Relaxed point defects in TiC2O6 (Pa-3)

Each is one defect in a periodic cell, named by the atoms that it adds and removes. Nearby atoms may have rearranged, and its site needn't be the most stable one. Unless it was free, the lattice is the bulk crystal's, which may come from another functional.

O in place of one Ti atom (C16O49Ti7, charge +3, atomic moments summing to 0.9 μB), loosely relaxed in r2SCAN+rVV10:
72
Lattice="7.4792 7.4792 0 7.4792 0 -7.4792 0 7.4792 -7.4792" pbc="T T T"
O 12.081 12.86 -13.901
O 7.832 6.527 -13.572
O 10.112 10.918 -13.52
C 13.077 13.473 -13.442
C 9.896 10.068 -12.577
O 10.668 9.066 -12.46
O 13.012 14.343 -12.541
O 8.894 10.23 -11.793
Ti 11.477 14.822 -11.452
O 12.559 8.469 -10.74
O 6.155 4.786 -10.606
O 5.034 8.767 -10.628
O 4.45 6.103 -10.082
O 9.988 8.077 -9.951
O 6.856 9.9 -10.027
C 6.069 8.911 -9.853
O 14.265 9.591 -9.887
C 5.173 5.059 -9.842
C 13.371 8.687 -9.8
O 8.628 4.045 -9.653
O 8.76 11.839 -9.726
C 8.865 5.022 -8.852
O 6.256 8.069 -8.917
C 9.815 8.86 -8.945
O 4.878 4.32 -8.848
O 8.106 6.038 -8.787
O 13.264 7.944 -8.757
C 8.944 12.674 -8.79
O 8.19 13.723 -8.814
O 10.645 9.817 -8.73
O 3.184 9.653 -8.464
O 8.82 8.688 -8.171
O 9.905 4.935 -8.103
O 8.139 1.837 -7.877
O 9.794 12.553 -7.873
Ti 7.482 7.433 -7.555
O 7.394 0.985 -7.489
Ti 11.212 11.162 -7.451
Ti 11.368 3.952 -7.419
O 6.142 6.179 -6.932
O 5.207 10.14 -6.931
O 5.144 2.499 -6.77
O 6.759 13.131 -6.538
O 4.347 5.046 -6.276
O 6.861 8.785 -6.318
C 5.103 6.082 -6.189
O 8.804 6.86 -6.212
C 6.105 9.776 -6.08
O 9.959 10.482 -6.119
C 5.959 2.548 -5.805
O 6.86 1.637 -5.626
O 4.805 7.004 -5.36
C 1.124 5.9 -5.155
C 8.979 6.106 -5.21
C 9.821 9.664 -5.158
O 10.693 8.723 -4.999
O 6.221 10.453 -4.998
O 5.998 3.456 -4.91
O 0.827 4.772 -4.758
O 8.086 5.273 -4.843
O 2.092 6.612 -4.825
O 10.095 6.173 -4.535
O 8.85 9.736 -4.323
Ti 3.573 7.469 -3.938
Ti 7.486 3.888 -3.653
Ti 7.48 10.92 -3.608
O 6.191 5.217 -3.029
O 4.062 5.884 -2.902
C 5.027 5.151 -2.502
O 2.475 0.491 -2.423
C 2.843 1.345 -1.717
O 4.845 4.316 -1.529

O in place of one Ti atom (C16O49Ti7, charge +1, atomic moments summing to 0.8 μB), loosely relaxed in r2SCAN+rVV10:
72
Lattice="7.4792 7.4792 0 7.4792 0 -7.4792 0 7.4792 -7.4792" pbc="T T T"
O 12.143 12.907 -13.999
O 7.864 6.567 -13.451
O 10.186 10.971 -13.533
C 13.114 13.52 -13.48
O 10.549 8.984 -12.645
C 9.91 10.086 -12.629
O 13.004 14.345 -12.542
O 9.01 10.319 -11.764
Ti 11.475 14.781 -11.437
Ti 7.533 11.387 -11.081
O 12.412 8.606 -10.736
O 6.144 4.745 -10.647
O 5.036 8.747 -10.623
O 4.445 6.041 -10.077
O 9.863 8.128 -10.039
O 6.886 9.852 -10.023
C 6.089 8.878 -9.865
O 14.256 9.491 -9.944
C 5.183 4.995 -9.844
C 13.304 8.576 -9.784
O 8.611 4.005 -9.651
O 8.607 11.962 -9.74
C 9.809 8.847 -8.976
C 8.853 5.003 -8.881
O 6.272 8.012 -8.944
O 4.94 4.252 -8.847
O 8.091 6.018 -8.828
O 13.271 7.791 -8.849
C 8.909 12.821 -8.772
O 10.701 9.722 -8.713
O 8.419 13.924 -8.669
O 8.825 8.672 -8.17
O 9.901 4.945 -8.138
O 9.807 12.318 -7.951
O 8.186 1.696 -7.709
Ti 7.503 7.42 -7.559
Ti 11.406 3.987 -7.471
Ti 11.172 11.163 -7.449
O 7.212 1.125 -7.3
O 5.224 10.138 -7.002
O 6.166 6.181 -6.929
O 5.129 2.577 -6.665
O 6.813 13.225 -6.547
O 6.865 8.788 -6.358
O 4.323 5.106 -6.313
C 5.117 6.093 -6.185
O 8.851 6.862 -6.231
C 6.103 9.779 -6.122
O 9.928 10.446 -6.081
C 5.964 2.653 -5.706
O 6.905 1.779 -5.563
O 4.874 7.006 -5.328
C 8.981 6.087 -5.228
C 1.134 5.825 -5.096
C 9.814 9.615 -5.139
O 10.699 8.68 -4.986
O 6.192 10.447 -5.042
O 8.067 5.274 -4.911
O 5.93 3.575 -4.821
O 0.769 4.687 -4.791
O 2.137 6.46 -4.729
O 10.095 6.144 -4.535
O 8.843 9.649 -4.297
Ti 3.596 7.538 -3.955
Ti 7.446 10.8 -3.572
O 6.191 5.295 -3.04
O 4.075 5.988 -2.856
C 5.043 5.227 -2.527
O 2.516 0.498 -2.436
C 2.819 1.363 -1.719
O 4.824 4.318 -1.602
O 3.11 2.216 -0.992

O in place of one C atom (C15O49Ti8, charge -2), relaxed in r2SCAN+rVV10:
72
Lattice="7.4792 7.4792 0 7.4792 0 -7.4792 0 7.4792 -7.4792" pbc="T T T"
O 13.655 13.689 -14.343
O 11.796 12.622 -13.724
C 12.64 13.535 -13.564
O 12.514 14.369 -12.575
O 10.593 8.831 -12.206
O 8.773 10.002 -11.729
O 10.16 10.012 -11.585
Ti 7.495 11.207 -11.206
O 6.071 4.959 -10.689
O 5.047 8.707 -10.649
O 12.668 8.721 -10.621
O 4.304 6.091 -9.98
O 8.626 4.401 -9.89
C 5.127 5.121 -9.853
O 14.445 9.846 -9.948
O 6.776 9.895 -9.936
O 8.82 11.797 -9.858
O 10.002 7.974 -9.77
C 5.978 8.922 -9.794
C 13.621 8.872 -9.793
C 8.873 5.303 -8.989
O 4.999 4.306 -8.867
C 9.802 8.844 -8.878
C 8.937 12.599 -8.875
O 7.989 6.231 -8.827
O 6.1 8.128 -8.791
O 13.77 8.081 -8.796
O 10.647 9.797 -8.682
O 8.098 13.54 -8.679
O 9.934 5.265 -8.328
O 8.753 8.803 -8.132
O 9.926 12.458 -8.061
Ti 7.424 7.533 -7.506
Ti 11.257 11.171 -7.506
Ti 10.966 3.734 -7.433
Ti 0.065 7.468 -7.443
O 5.14 2.454 -6.9
O 6.111 6.196 -6.936
O 4.911 9.912 -6.766
O 9.612 3.382 -6.573
O 6.786 8.833 -6.253
O 6.913 1.329 -6.194
O 4.376 5.029 -6.213
O 8.693 6.883 -6.202
C 6.098 2.304 -6.054
C 5.158 6.034 -6.104
O 1.332 6.864 -6.088
C 5.944 9.803 -6.06
O 9.973 10.625 -6.141
C 8.856 6.071 -5.215
O 4.975 6.88 -5.159
C 9.811 9.789 -5.188
O 6.212 3.117 -5.083
C 1.473 6.025 -5.134
O 10.617 8.805 -5.069
O 6.213 10.637 -5.114
O 0.623 5.07 -5.011
O 8.01 5.162 -4.991
O 9.883 6.219 -4.456
O 8.844 9.936 -4.363
O 2.446 6.121 -4.313
Ti 11.212 7.442 -3.8
Ti 7.486 11.201 -3.767
Ti 3.813 7.415 -3.715
O 6.223 5.052 -3.113
O 2.441 0.541 -2.48
O 4.465 6.174 -2.424
C 5.239 5.139 -2.272
C 2.338 1.383 -1.504
O 3.113 2.375 -1.428
O 5.038 4.29 -1.384
O 1.42 1.153 -0.629

O in place of one C atom (C15O49Ti8, charge +1, atomic moments summing to 0.9 μB), relaxed in r2SCAN+rVV10:
72
Lattice="7.4792 7.4792 0 7.4792 0 -7.4792 0 7.4792 -7.4792" pbc="T T T"
O 13.595 13.664 -14.382
O 9.707 10.671 -13.667
O 11.834 12.501 -13.708
C 12.636 13.49 -13.555
O 10.663 8.768 -12.717
O 12.476 14.304 -12.58
O 9.899 9.909 -12.531
O 8.771 9.727 -11.754
Ti 7.478 3.722 -11.177
Ti 3.785 7.482 -11.235
Ti 11.168 7.435 -11.141
O 5.139 8.753 -10.651
O 6.163 5.008 -10.581
O 12.504 8.719 -10.599
O 6.955 9.874 -10.045
O 14.306 9.852 -9.967
O 4.382 6.167 -9.949
O 9.942 8.135 -9.882
C 6.128 8.904 -9.86
O 8.739 11.824 -9.929
O 8.745 4.304 -9.814
C 5.186 5.186 -9.775
C 13.496 8.876 -9.802
O 6.3 8.111 -8.872
C 9.81 8.941 -8.877
C 8.891 12.63 -8.943
O 5.018 4.389 -8.787
C 8.895 5.101 -8.828
O 13.673 8.051 -8.842
O 8.06 13.586 -8.77
O 8.117 6.102 -8.673
O 10.621 9.911 -8.747
O 9.869 12.473 -8.131
O 9.853 4.903 -7.989
O 8.869 8.743 -8.044
Ti 3.738 3.785 -7.473
Ti 7.488 7.492 -7.479
Ti 3.813 11.172 -7.523
O 5.09 2.501 -6.893
O 6.096 6.306 -6.85
O 5.065 9.934 -6.825
O 6.859 1.324 -6.238
O 4.321 5.14 -6.196
O 1.233 6.841 -6.154
O 6.922 8.881 -6.236
C 6.073 2.322 -6.105
C 5.104 6.138 -6.058
O 8.729 6.92 -6.097
O 9.991 10.636 -6.113
C 6.077 9.807 -6.027
C 1.371 6.059 -5.154
C 8.929 6.09 -5.154
O 6.288 3.16 -5.149
O 4.91 6.98 -5.102
C 9.822 9.822 -5.14
O 0.583 5.076 -4.976
O 8.119 5.093 -5.009
O 10.63 8.842 -4.977
O 6.202 10.612 -5.05
O 9.91 6.215 -4.356
O 2.328 6.276 -4.319
O 8.844 9.985 -4.33
Ti 7.431 3.826 -3.78
O 6.096 5.042 -3.171
O 2.499 0.58 -2.4
O 4.293 6.095 -2.442
C 5.141 5.147 -2.329
C 2.325 1.369 -1.418
O 5.031 4.3 -1.38
O 3.157 2.328 -1.204
O 1.328 1.23 -0.629
Ti 7.462 7.454 -0.022

O in place of one C atom (C15O49Ti8, charge -1, atomic moments summing to 0.9 μB), loosely relaxed in r2SCAN+rVV10:
72
Lattice="7.4792 7.4792 0 7.4792 0 -7.4792 0 7.4792 -7.4792" pbc="T T T"
O 13.677 13.662 -14.336
O 11.794 12.632 -13.73
C 12.655 13.531 -13.565
O 12.531 14.373 -12.581
O 10.622 8.841 -12.324
O 8.7 9.684 -11.691
O 10.018 9.907 -11.748
Ti 11.222 7.406 -11.096
O 6.06 4.95 -10.684
O 5.107 8.772 -10.658
O 12.566 8.712 -10.546
O 4.36 6.166 -9.952
O 14.399 9.802 -9.957
O 6.865 9.933 -9.971
O 8.844 11.79 -9.955
O 8.577 4.372 -9.847
C 5.148 5.166 -9.828
O 9.964 8.03 -9.764
C 13.578 8.834 -9.774
C 6.053 8.964 -9.816
C 8.846 5.275 -8.958
C 8.94 12.588 -8.952
O 5.014 4.372 -8.822
O 7.973 6.204 -8.764
O 13.767 8.003 -8.823
O 6.183 8.171 -8.818
C 9.796 8.889 -8.825
O 8.081 13.506 -8.763
O 10.64 9.842 -8.69
O 9.933 5.242 -8.329
O 9.919 12.447 -8.132
O 8.793 8.801 -8.044
Ti 3.779 3.753 -7.488
Ti 0.084 7.424 -7.464
Ti 7.408 7.529 -7.47
Ti 10.958 3.734 -7.422
O 5.152 2.491 -6.917
O 6.081 6.243 -6.86
O 4.918 9.924 -6.781
O 9.633 3.349 -6.518
O 6.908 1.304 -6.258
O 4.32 5.09 -6.174
O 6.785 8.841 -6.246
C 6.13 2.303 -6.115
C 5.098 6.1 -6.055
O 1.345 6.801 -6.126
O 8.705 6.909 -6.148
C 5.934 9.804 -6.051
O 9.989 10.656 -6.13
C 8.932 6.086 -5.2
C 9.822 9.817 -5.178
O 6.321 3.122 -5.148
C 1.434 6.015 -5.118
O 4.895 6.958 -5.125
O 6.177 10.614 -5.081
O 0.6 5.056 -4.987
O 8.13 5.1 -5.01
O 10.643 8.845 -5.047
O 9.936 6.231 -4.431
O 8.839 9.949 -4.37
O 2.36 6.184 -4.249
Ti 3.794 0.015 -3.796
Ti 7.475 3.81 -3.772
Ti 7.457 11.174 -3.745
O 6.202 5.008 -3.161
O 2.478 0.559 -2.493
O 4.438 6.104 -2.487
C 5.229 5.092 -2.289
C 2.348 1.382 -1.51
O 3.102 2.391 -1.413
O 5.079 4.284 -1.376
O 1.423 1.12 -0.646

O in place of one C atom (C15O49Ti8, charge +3, atomic moments summing to 0.9 μB), loosely relaxed in r2SCAN+rVV10:
72
Lattice="7.4792 7.4792 0 7.4792 0 -7.4792 0 7.4792 -7.4792" pbc="T T T"
O 13.576 13.638 -14.34
O 11.818 12.492 -13.659
C 12.61 13.49 -13.504
O 9.893 10.893 -13.331
O 9.496 9.711 -12.997
O 12.444 14.32 -12.553
O 8.708 9.666 -11.989
Ti 7.462 3.724 -11.15
Ti 3.766 7.518 -11.198
Ti 11.063 7.408 -10.947
O 6.124 4.991 -10.573
O 12.44 8.668 -10.647
O 5.118 8.796 -10.611
O 9.766 8.263 -9.951
O 14.249 9.805 -10.012
O 6.934 9.932 -10.038
O 8.758 11.782 -9.96
O 4.375 6.199 -9.927
C 5.163 5.206 -9.763
C 13.454 8.829 -9.839
C 6.122 8.945 -9.845
O 8.687 4.279 -9.728
C 8.886 12.592 -8.969
O 13.613 7.992 -8.895
O 6.344 8.146 -8.868
C 9.771 9.05 -8.906
O 4.995 4.424 -8.754
C 8.911 5.124 -8.803
O 10.68 9.918 -8.819
O 8.034 13.535 -8.808
O 8.23 6.21 -8.718
O 9.851 12.44 -8.146
O 9.863 4.921 -7.955
O 8.867 8.907 -8.034
Ti 7.586 7.577 -7.517
Ti 3.824 11.187 -7.502
Ti 11.195 11.232 -7.504
O 6.21 6.166 -6.966
O 5.077 2.558 -6.846
O 4.999 9.878 -6.747
O 6.779 1.241 -6.289
C 5.207 6.033 -6.287
O 4.308 5.203 -6.201
O 1.237 6.825 -6.189
O 6.88 8.83 -6.223
C 6.084 2.282 -6.125
O 8.737 6.941 -6.118
O 10.008 10.666 -6.113
C 6.064 9.796 -6.011
O 3.884 7.772 -5.48
O 6.418 3.118 -5.185
C 1.34 6.08 -5.168
O 5.033 7.085 -5.238
C 8.89 6.16 -5.118
C 9.837 9.861 -5.12
O 6.253 10.635 -5.085
O 10.632 8.876 -4.96
O 0.554 5.128 -4.915
O 8.023 5.212 -4.944
O 2.317 6.319 -4.324
O 9.858 6.283 -4.313
O 8.867 10.055 -4.31
Ti 7.369 3.896 -3.747
O 5.972 5.086 -3.217
O 2.493 0.651 -2.368
C 5.092 5.137 -2.295
O 4.215 6.083 -2.325
C 2.26 1.378 -1.36
O 5.058 4.28 -1.362
O 3.079 2.326 -1.027
O 1.228 1.219 -0.627
Ti 7.404 7.375 -0.065

O in place of one C atom (C15O49Ti8, charge -3, atomic moments summing to 0.9 μB), loosely relaxed in r2SCAN+rVV10:
72
Lattice="7.4792 7.4792 0 7.4792 0 -7.4792 0 7.4792 -7.4792" pbc="T T T"
Ti 7.526 7.505 -14.917
O 13.603 13.728 -14.368
O 11.813 12.601 -13.652
C 12.637 13.548 -13.545
O 10.8 8.485 -12.628
O 12.524 14.389 -12.561
O 9.384 10.602 -11.736
O 8.547 9.596 -11.544
Ti 7.541 11.252 -11.18
O 6.072 4.973 -10.685
O 5.059 8.711 -10.653
O 12.655 8.749 -10.627
O 4.29 6.084 -9.977
O 8.65 4.371 -9.904
C 5.121 5.115 -9.85
O 10.026 8.065 -9.853
O 6.749 9.921 -9.887
O 14.424 9.864 -9.918
C 5.99 8.925 -9.787
C 13.584 8.883 -9.794
O 8.766 11.741 -9.683
C 8.92 5.283 -9.022
O 4.985 4.293 -8.879
O 8.074 6.251 -8.897
C 9.828 8.881 -8.919
O 6.124 8.085 -8.819
O 13.744 8.089 -8.794
C 8.919 12.618 -8.78
O 10.652 9.848 -8.687
O 8.117 13.609 -8.673
O 9.958 5.219 -8.33
O 8.789 8.793 -8.153
O 9.91 12.522 -7.964
Ti 7.472 7.508 -7.55
Ti 3.777 3.722 -7.463
Ti 11.022 3.734 -7.417
O 6.229 6.139 -6.979
O 5.113 2.457 -6.857
O 4.99 9.922 -6.82
O 9.644 3.409 -6.54
O 4.44 5.054 -6.283
O 6.828 8.799 -6.277
O 6.93 1.391 -6.187
O 8.785 6.888 -6.239
C 5.311 5.993 -6.082
O 1.217 6.855 -6.062
C 5.984 9.763 -6.074
O 9.965 10.639 -6.105
C 6.111 2.363 -6.045
C 8.867 6.113 -5.215
C 9.805 9.786 -5.166
O 6.255 3.225 -5.122
C 1.415 5.988 -5.132
O 5.254 6.715 -5.065
O 10.624 8.81 -5.053
O 6.219 10.552 -5.08
O 0.56 5.021 -5.041
O 7.959 5.279 -4.955
O 9.89 6.228 -4.436
O 2.393 6.049 -4.334
O 8.832 9.905 -4.346
Ti 3.763 7.502 -3.9
Ti 11.216 7.451 -3.778
Ti 7.463 11.177 -3.752
O 6.282 4.985 -3.032
O 4.424 6.051 -2.518
O 2.452 0.548 -2.448
C 5.215 5.108 -2.258
C 2.344 1.399 -1.477
O 3.146 2.372 -1.4
O 5.069 4.295 -1.304
O 1.402 1.208 -0.623

Ti in place of one O atom (C16O47Ti9, charge +2, atomic moments summing to 1.7 μB), loosely relaxed in r2SCAN+rVV10:
72
Lattice="7.4792 7.4792 0 7.4792 0 -7.4792 0 7.4792 -7.4792" pbc="T T T"
Ti 7.549 7.584 -14.778
O 13.564 13.856 -14.44
O 11.894 12.516 -13.836
C 12.579 13.562 -13.673
O 10.078 10.572 -13.646
O 12.274 14.366 -12.708
C 9.919 9.791 -12.65
O 10.675 8.774 -12.482
O 8.974 10.026 -11.805
Ti 11.202 7.438 -11.179
Ti 7.583 11.153 -11.182
Ti 14.798 11.227 -11.219
O 5.09 8.714 -10.654
O 5.97 4.986 -10.622
O 12.593 8.664 -10.498
O 4.15 6.141 -10.089
O 6.895 9.818 -9.98
O 8.676 4.217 -9.893
C 13.658 8.825 -9.862
C 4.982 5.196 -9.832
O 10.042 8.12 -9.843
C 6.083 8.837 -9.839
O 14.297 9.912 -9.819
O 8.765 11.983 -9.832
C 8.918 5.058 -8.97
O 6.237 7.985 -8.912
C 9.817 8.93 -8.863
O 4.823 4.475 -8.796
O 8.164 6.092 -8.827
C 8.956 12.798 -8.802
O 10.583 9.934 -8.688
O 9.919 4.872 -8.19
O 8.822 8.727 -8.092
O 9.727 12.525 -7.865
Ti 7.513 7.389 -7.577
Ti 3.797 11.133 -7.578
Ti 3.692 3.786 -7.386
O 5.166 9.919 -6.964
O 6.168 6.23 -6.85
O 5.014 2.533 -6.785
O 6.927 1.565 -6.324
O 8.86 6.722 -6.315
O 6.931 8.764 -6.266
O 4.355 5.139 -6.188
C 6.093 9.705 -6.103
O 9.871 10.714 -6.05
C 6.028 2.445 -6.016
C 5.196 6.09 -6.02
O 1.222 6.883 -6.004
C 8.787 6.042 -5.256
O 8.026 5.035 -5.103
C 9.674 9.867 -5.12
O 6.157 10.468 -5.058
O 6.172 3.166 -4.981
C 1.381 6.032 -5.048
O 5.08 6.885 -5.026
O 10.526 8.908 -4.959
O 0.518 5.105 -4.917
O 2.383 6.145 -4.271
O 8.669 9.929 -4.347
O 9.477 6.448 -4.205
Ti 11.223 7.578 -3.844
O 6.42 5.253 -2.944
Ti 8.118 6.597 -2.638
O 4.4 6.101 -2.473
O 2.234 0.552 -2.411
C 5.275 5.203 -2.288
O 6.728 7.785 -1.72
O 5.083 4.25 -1.474
C 2.327 1.375 -1.394
O 3.227 2.266 -1.384
O 1.503 1.243 -0.437

Ti in place of one O atom (C16O47Ti9, charge +4), loosely relaxed in r2SCAN+rVV10:
72
Lattice="7.4792 7.4792 0 7.4792 0 -7.4792 0 7.4792 -7.4792" pbc="T T T"
Ti 7.453 7.698 -14.656
O 11.912 12.502 -13.89
O 10.031 10.535 -13.675
C 12.574 13.557 -13.745
O 12.329 14.345 -12.743
C 9.898 9.835 -12.629
O 10.619 8.84 -12.351
O 8.917 10.182 -11.829
Ti 11.201 7.41 -11.153
Ti 14.796 11.181 -11.243
Ti 7.54 11.162 -11.143
O 5.186 8.805 -10.727
O 5.977 4.926 -10.614
O 12.65 8.577 -10.473
O 4.254 6.229 -10.087
O 8.675 4.214 -9.952
O 6.968 9.858 -9.967
O 8.99 12.094 -9.956
C 13.746 8.743 -9.905
C 6.126 8.869 -9.863
C 4.998 5.206 -9.848
O 10.114 8.052 -9.75
O 14.366 9.834 -9.828
C 8.913 5.016 -8.999
O 6.247 8.012 -8.951
C 9.008 12.799 -8.86
O 4.731 4.485 -8.831
O 8.157 6.047 -8.818
C 9.821 8.89 -8.813
O 10.549 9.932 -8.656
O 9.909 4.798 -8.223
O 8.807 8.692 -8.073
O 9.639 12.591 -7.837
Ti 7.476 7.346 -7.616
Ti 3.777 11.067 -7.589
Ti 3.689 3.788 -7.405
O 13.502 6.433 -7.097
O 6.131 6.212 -6.873
O 5.122 9.862 -6.933
O 5.101 2.595 -6.782
O 8.909 6.614 -6.376
O 6.911 8.704 -6.286
O 4.28 5.179 -6.226
C 6.074 9.64 -6.098
O 9.919 10.707 -6.06
O 6.855 1.508 -6.014
C 5.143 6.11 -6.049
O 1.119 6.916 -6.006
C 6.03 2.514 -5.94
C 8.808 6.207 -5.221
C 1.325 6.033 -5.053
O 5.033 6.908 -5.059
C 9.706 9.871 -5.124
O 6.225 3.366 -4.999
O 0.5 5.082 -4.96
O 6.154 10.398 -5.049
O 10.594 8.949 -4.919
O 7.787 5.562 -4.701
O 8.675 9.9 -4.394
O 2.329 6.2 -4.299
O 9.648 6.514 -4.265
Ti 3.859 0.119 -3.883
Ti 8.15 6.511 -2.83
O 6.51 5.197 -2.723
O 4.427 6.011 -2.518
O 2.16 0.441 -2.397
C 5.276 5.134 -2.224
O 6.877 7.66 -1.829
O 5.026 4.138 -1.49
C 2.244 1.296 -1.401
O 3.167 2.149 -1.379
O 1.381 1.21 -0.455

Ti in place of one O atom (C16O47Ti9, charge +3, atomic moments summing to 0.9 μB), loosely relaxed in r2SCAN+rVV10:
72
Lattice="7.4792 7.4792 0 7.4792 0 -7.4792 0 7.4792 -7.4792" pbc="T T T"
Ti 7.483 7.662 -14.726
O 13.533 13.868 -14.562
O 11.914 12.502 -13.858
O 10.023 10.556 -13.667
C 12.606 13.544 -13.723
O 12.388 14.337 -12.72
C 9.88 9.834 -12.632
O 10.616 8.832 -12.387
O 8.914 10.155 -11.822
Ti 11.186 7.426 -11.157
Ti 14.812 11.191 -11.231
Ti 7.527 11.17 -11.127
O 5.142 8.779 -10.689
O 6.002 4.946 -10.61
O 12.633 8.582 -10.463
O 4.273 6.228 -10.052
O 6.93 9.847 -9.954
O 8.684 4.224 -9.927
C 13.726 8.75 -9.882
O 8.813 11.991 -9.859
C 5.026 5.213 -9.827
O 10.064 8.1 -9.788
C 6.1 8.861 -9.842
O 14.348 9.846 -9.831
C 8.912 5.03 -8.971
O 6.239 8.005 -8.923
C 8.99 12.846 -8.871
O 4.795 4.476 -8.813
O 8.151 6.059 -8.797
C 9.806 8.921 -8.826
O 10.548 9.949 -8.665
O 9.897 4.821 -8.183
O 8.807 8.713 -8.064
O 9.718 12.623 -7.893
Ti 7.485 7.364 -7.585
Ti 3.779 11.082 -7.575
Ti 3.667 3.824 -7.41
O 5.129 9.874 -6.926
O 5.063 2.588 -6.8
O 6.146 6.221 -6.849
O 8.92 6.672 -6.339
O 6.915 8.721 -6.264
O 6.876 1.527 -6.156
O 4.306 5.171 -6.199
C 6.075 9.66 -6.084
O 9.913 10.706 -6.059
C 6.022 2.506 -5.99
C 5.159 6.109 -6.027
O 1.135 6.905 -6.015
C 8.861 6.163 -5.211
C 1.332 6.034 -5.066
C 9.706 9.85 -5.138
O 6.216 3.311 -5.019
O 0.509 5.077 -4.959
O 5.04 6.913 -5.041
O 10.565 8.891 -4.981
O 6.156 10.421 -5.041
O 7.828 5.521 -4.725
O 8.694 9.902 -4.378
O 2.332 6.195 -4.3
O 9.759 6.345 -4.279
Ti 3.842 0.089 -3.889
O 6.397 5.189 -2.835
Ti 8.141 6.516 -2.832
O 2.204 0.516 -2.477
O 4.355 6.036 -2.486
C 5.221 5.145 -2.256
O 6.841 7.692 -1.775
O 4.995 4.17 -1.478
C 2.288 1.31 -1.444
O 3.187 2.192 -1.384
O 1.454 1.153 -0.48

Ti in place of one O atom (C16O47Ti9, charge +1, atomic moments summing to 0.9 μB), loosely relaxed in r2SCAN+rVV10:
72
Lattice="7.4792 7.4792 0 7.4792 0 -7.4792 0 7.4792 -7.4792" pbc="T T T"
Ti 7.569 7.492 -14.853
O 13.57 13.783 -14.426
O 11.855 12.51 -13.817
O 10.048 10.586 -13.651
C 12.582 13.535 -13.656
O 12.308 14.347 -12.69
C 9.895 9.829 -12.633
O 10.636 8.793 -12.481
O 8.999 10.101 -11.758
Ti 11.177 7.476 -11.172
Ti 7.538 11.182 -11.155
Ti 14.825 11.216 -11.238
O 6.002 4.978 -10.661
O 5.069 8.694 -10.634
O 12.561 8.7 -10.481
O 4.178 6.099 -10.078
O 8.68 4.224 -9.898
O 10.002 8.162 -9.855
C 13.649 8.824 -9.871
O 6.865 9.811 -9.937
O 14.322 9.892 -9.855
C 5.04 5.176 -9.826
C 6.071 8.824 -9.826
O 8.599 11.979 -9.742
C 8.907 5.063 -8.969
O 6.238 7.946 -8.915
C 9.805 8.962 -8.858
O 4.958 4.467 -8.777
O 8.148 6.091 -8.829
C 8.965 12.857 -8.783
O 10.574 9.959 -8.689
O 9.899 4.881 -8.179
O 8.829 8.738 -8.066
O 9.851 12.541 -7.941
Ti 7.51 7.397 -7.571
Ti 3.782 11.139 -7.582
Ti 3.71 3.828 -7.39
O 5.149 9.913 -6.974
O 5.043 2.543 -6.811
O 6.169 6.266 -6.82
O 6.931 1.498 -6.385
O 8.862 6.738 -6.299
O 6.934 8.788 -6.283
C 6.06 2.393 -6.054
O 4.387 5.144 -6.127
O 1.294 6.815 -6.071
C 6.084 9.718 -6.116
C 5.199 6.116 -5.985
O 9.906 10.72 -6.024
C 8.773 6.04 -5.247
O 7.972 5.068 -5.105
C 1.413 6.016 -5.078
C 9.699 9.846 -5.127
O 6.147 10.482 -5.076
O 6.229 3.077 -4.992
O 5.067 6.939 -5.013
O 10.528 8.866 -4.979
O 0.55 5.084 -4.934
O 8.681 9.906 -4.36
O 2.375 6.163 -4.253
O 9.5 6.391 -4.198
Ti 11.22 7.541 -3.825
O 6.332 5.279 -3.003
Ti 8.146 6.588 -2.602
O 2.238 0.553 -2.418
O 4.351 6.144 -2.44
C 5.228 5.236 -2.299
O 6.695 7.777 -1.736
O 5.052 4.283 -1.473
C 2.322 1.381 -1.399
O 3.22 2.28 -1.397
O 1.503 1.253 -0.447

C in place of one O atom (C17O47Ti8, charge +2), loosely relaxed in r2SCAN+rVV10:
72
Lattice="7.4792 7.4792 0 7.4792 0 -7.4792 0 7.4792 -7.4792" pbc="T T T"
O 13.646 13.573 -14.51
O 11.834 12.526 -13.739
C 12.704 13.436 -13.661
O 9.964 10.603 -13.615
O 12.635 14.288 -12.683
C 9.809 9.837 -12.597
O 10.554 8.811 -12.457
O 8.891 10.101 -11.742
Ti 11.426 14.869 -11.4
Ti 11.163 7.445 -11.221
O 5.141 8.695 -10.675
O 6.105 4.94 -10.627
O 12.542 8.669 -10.599
O 4.346 6.13 -10.008
O 14.344 9.803 -9.996
O 6.882 9.9 -10.017
O 8.682 4.321 -9.917
O 9.971 8.083 -9.856
O 8.706 12.029 -9.851
C 5.141 5.131 -9.816
C 13.543 8.828 -9.843
C 6.104 8.902 -9.84
O 2.195 7.66 -9.362
C 9.179 12.823 -9.025
C 8.851 5.107 -8.921
O 13.763 7.978 -8.874
O 6.249 8.11 -8.854
C 9.778 8.905 -8.894
C 8.862 14.281 -8.856
O 4.949 4.349 -8.829
O 8.086 6.108 -8.736
O 10.579 9.903 -8.739
O 9.814 4.861 -8.105
O 8.801 8.743 -8.094
O 9.9 12.546 -8.03
O 8.586 1.63 -7.94
Ti 7.463 7.468 -7.494
Ti 7.365 0.086 -7.365
Ti 3.777 3.682 -7.449
O 5.128 2.458 -6.857
O 6.126 6.218 -6.87
O 5.038 9.923 -6.899
O 4.347 5.056 -6.227
O 1.175 6.856 -6.162
O 8.795 6.922 -6.152
O 6.832 8.793 -6.232
C 5.145 6.05 -6.062
C 6.018 9.761 -6.082
O 10.006 10.547 -6.105
O 6.86 1.362 -6.043
C 6.071 2.378 -5.997
C 1.368 6.024 -5.184
C 8.926 6.131 -5.169
O 6.228 3.264 -5.102
O 0.571 5.037 -5.054
O 4.962 6.857 -5.088
C 9.805 9.769 -5.115
O 6.169 10.585 -5.112
O 8.092 5.184 -4.965
O 10.643 8.818 -4.87
O 2.333 6.207 -4.381
O 9.923 6.277 -4.349
O 8.801 9.898 -4.345
Ti 7.442 11.178 -3.776
Ti 7.475 3.822 -3.741
O 6.154 5.06 -3.052
O 4.256 6.065 -2.493
C 5.098 5.126 -2.33
O 3.095 2.214 -1.362
O 4.903 4.239 -1.417
C 2.106 1.532 -1.161
Ti 3.724 3.714 -0.009
